Trigonal Tl3In5S4 from first principles

This crystal was derived from In2Te (P-3m1; itself a constructed crystal) by replacing Te by S, then replacing 37.5% of the In by Tl in an ordered pattern.

Method
We optimised the atoms and lattice with plane-wave r2SCAN in our DFT code, keeping the symmetry. For comparison we relaxed it with PBEsol (our DFT code), the machine-learned potential PET-MAD-S 1.6 and SCAN+rVV10 (VASP).

Computing times, on virtual CPUs of a shared AMD EPYC server
Method | k-points | One run
r2SCAN (our DFT code) | 5×4×4 | 62 s on 1 CPU
PBEsol (our DFT code) | 5×4×4 | 30 s on 1 CPU
SCAN+rVV10 (VASP) | 5×4×4 | not given
MS2 (VASP) | 5×4×4 | not given
HSE06 (our DFT code) | 5×4×4 | 62 s on 6 CPUs
PET-MAD-S 1.6 | n/a | under 1 s on 1 CPU
One run is the wall time to compute the 12-atom cell from scratch, at fixed geometry with those k-points, plus any analysis of its bands, orbitals and charges, which differs between methods.

The formation energy's elemental references include the S8 molecule. SCAN+rVV10 is the meta-GGA SCAN with nonlocal correlation for dispersion forces. The density of states is a broadened average over interpolated bands, and can be 20% or more from the value at the Fermi level itself.

Structure
The crystal is trigonal, P3m1 (No. 156), with a = 8.127 Å, c = 5.847 Å. Its sites are Tl 3d (0.5002, 0.0005, 0.690); In 1a (0, 0, 0.719), 3d (0.3378, 0.1689, 0.281), 1b (1/3, 2/3, 0.255); S 3d (0.1548, 0.3096, 0.038), 1c (2/3, 1/3, 0.997).

Stability
At 0 K, r2SCAN finds no imaginary vibration at the zone centre. Its r2SCAN energy of mixing from In2S and Tl2S in the P-3m1 structure is −8 meV/atom.

Properties
Method | Formation energy (eV/atom) | Volume per atom (Å³) | Bulk modulus (GPa) | Density of states within 0.4 eV of E_F (states/eV per atom)
r2SCAN | −0.418 | 27.87 | n/a | 0.19
PBEsol | −0.309 | 25.84 | 29 | 0.27
PET-MAD-S 1.6 | −0.431 | 27.32 | 28 | n/a
SCAN+rVV10 | −0.411 | 26.97 | n/a | 0.20

It has no band gap in r2SCAN, and the states at the Fermi level are mainly S p, In s and In p.